Relaxed crystal structures

RbLiF2 (I-42d), relaxed in r2SCAN:
{"group": "I-42d", "cell": {"a": 5.851, "c": 7.115}, "sites": [["Rb", "4a", 0, 0, 0], ["Li", "4b", 0, 0, 0.5], ["F", "8d", 0.3753, 0.25, 0.125]]}

NaLiI2 (I-42d), relaxed in r2SCAN:
{"group": "I-42d", "cell": {"a": 6.86, "c": 12.983}, "sites": [["Na", "4a", 0, 0, 0], ["Li", "4b", 0, 0, 0.5], ["I", "8d", 0.2853, 0.25, 0.125]]}

CaSiN2 (I-42d), relaxed in PBEsol:
{"group": "I-42d", "cell": {"a": 5.231, "c": 6.951}, "sites": [["Ca", "4a", 0, 0, 0], ["Si", "4b", 0, 0, 0.5], ["N", "8d", 0.3496, 0.25, 0.125]]}

CsScO2 (I-42d), relaxed in PBEsol:
{"group": "I-42d", "cell": {"a": 6.085, "c": 8.696}, "sites": [["Cs", "4a", 0, 0, 0], ["Sc", "4b", 0, 0, 0.5], ["O", "8d", 0.3966, 0.25, 0.125]]}

CaGeN2 (P212121), relaxed in r2SCAN:
{"group": "P2_12_12_1", "cell": {"a": 5.43, "b": 5.413, "c": 7.098}, "sites": [["Ca", "4a", 0.0046, 0.7199, 0.1249], ["Ge", "4a", -0.0126, 0.7476, 0.625], ["N", "4a", 0.3325, -0.0106, 0.2265], ["N", "4a", 0.2812, 0.419, -0.0216]]}
